Relaxed surfaces of La2Tc2O7 (Fd-3m)

Miller indices refer to the conventional cell with roughly a = 10.6 Å. A slab's termination, or an adsorbate's site, needn't be the most stable one. Unless it was free, the lattice is the bulk crystal's, which may come from another functional.

A (211) slab (24 La, 84 O and 24 Tc atoms), relaxed in r2SCAN with the first 58 atoms held:
132
Lattice="7.462 0 0 0 18.2791 0 0 0 29.416" pbc="T T F"
O 0 5.628 12.129
O 0 10.198 12.129
O 2.2 4.081 12.592
O 5.222 4.114 12.569
O 2.24 17.823 12.569
O 5.262 17.791 12.592
Tc 1.866 6.095 12.784
Tc 5.597 6.091 12.787
La 1.866 15.225 12.791
La 5.597 15.24 12.78
O 1.491 8.072 13.002
O 5.931 8.105 12.979
O 5.971 12.642 13.002
O 1.531 12.674 12.979
O 3.731 1.988 13.442
O 3.731 6.557 13.442
Tc 3.729 0 13.863
La 7.453 0 13.863
O 0 2.285 13.863
Tc 0.002 9.14 13.863
La 3.74 9.14 13.863
O 0 15.994 13.863
O 3.731 11.722 14.283
O 3.731 16.291 14.283
O 1.531 5.605 14.747
O 5.971 5.637 14.724
O 1.491 10.207 14.724
O 5.931 10.175 14.747
La 5.597 3.039 14.945
La 1.866 3.054 14.934
Tc 1.866 12.184 14.941
Tc 5.597 12.188 14.939
O 5.262 0.489 15.133
O 2.2 14.198 15.133
O 2.24 0.456 15.156
O 5.222 14.165 15.156
O 0 8.081 15.597
O 0 12.651 15.597
O 3.731 3.808 16.017
La 3.722 6.093 16.017
Tc 7.46 6.093 16.017
O 3.731 8.378 16.017
La 0.009 15.233 16.017
Tc 3.733 15.233 16.017
O 0 4.106 16.437
O 0 17.815 16.437
O 2.24 11.731 16.878
O 5.262 11.698 16.901
O 2.2 16.268 16.901
O 5.222 16.3 16.878
Tc 1.866 0.002 17.093
Tc 5.597 -0.001 17.095
La 1.866 9.132 17.099
La 5.597 9.148 17.089
O 1.491 1.98 17.31
O 5.931 2.012 17.287
O 5.971 6.549 17.31
O 1.531 6.582 17.287
O 0.234 12.015 7.844
O 1.46 14.806 8.166
O 2.141 5.375 8.411
O 5.305 5.374 8.433
O 5.991 14.485 8.469
La 2.098 3.216 8.649
La 5.474 2.821 8.691
O 6.013 0.713 8.782
Tc 1.554 12.998 8.894
Tc 6.507 12.794 8.973
O 0.032 3.582 9.34
O 3.745 8.053 9.334
O 3.383 13.151 9.295
La 7.358 6.066 9.419
La 3.759 15.579 9.386
O 7.449 8.299 9.479
Tc 3.765 6.081 9.557
Tc 0.107 15.102 9.63
O 3.754 4.03 10.019
O 3.737 17.906 10.045
O 1.542 11.59 10.427
O 5.904 11.709 10.38
O 1.513 16.278 10.42
O 6.011 16.317 10.363
Tc 1.868 0.013 10.614
Tc 5.637 0.029 10.588
La 1.868 8.988 10.567
La 5.591 8.989 10.601
O 2.213 2.047 10.727
O 5.294 6.539 10.846
O 5.264 2.036 10.917
O 2.249 6.49 10.882
O 0.015 0.533 11.302
O 7.432 14.231 11.484
O 3.754 14.639 11.517
La 3.643 12.239 11.64
La 0.033 3.06 11.702
O 3.734 9.938 11.681
Tc 3.738 3.046 11.777
Tc 0.018 12.17 11.753
O 3.729 0.417 17.578
O 3.707 14.195 17.704
Tc 0.008 2.986 18.175
La 7.397 12.203 18.169
Tc 3.729 12.287 18.225
O 7.428 14.467 18.152
La 3.757 2.858 18.443
O 7.451 9.771 18.452
O 3.804 10.174 18.619
O 3.717 5.532 18.668
O 1.41 4.152 18.911
O 5.944 4.08 18.975
Tc 1.813 6.02 19.076
Tc 5.629 5.952 19.08
O 1.589 17.795 19.09
O 5.827 17.879 19.167
O 2.175 8.014 19.299
O 2.127 12.759 19.327
O 5.298 12.85 19.314
La 1.93 15.129 19.256
La 5.49 15.255 19.287
O 7.453 1.654 19.499
O 5.146 7.895 19.456
O 7.447 6.456 19.794
Tc 7.459 18.135 20.039
Tc 3.923 9.205 20.295
O 7.436 16.215 20.323
O 3.738 1.869 20.417
La 0.098 8.712 20.457
O 3.666 16.129 20.467
La 3.182 18.259 20.992
O 5.452 9.84 21.051
O 2.612 9.265 21.456
O 0.531 0.2 21.646
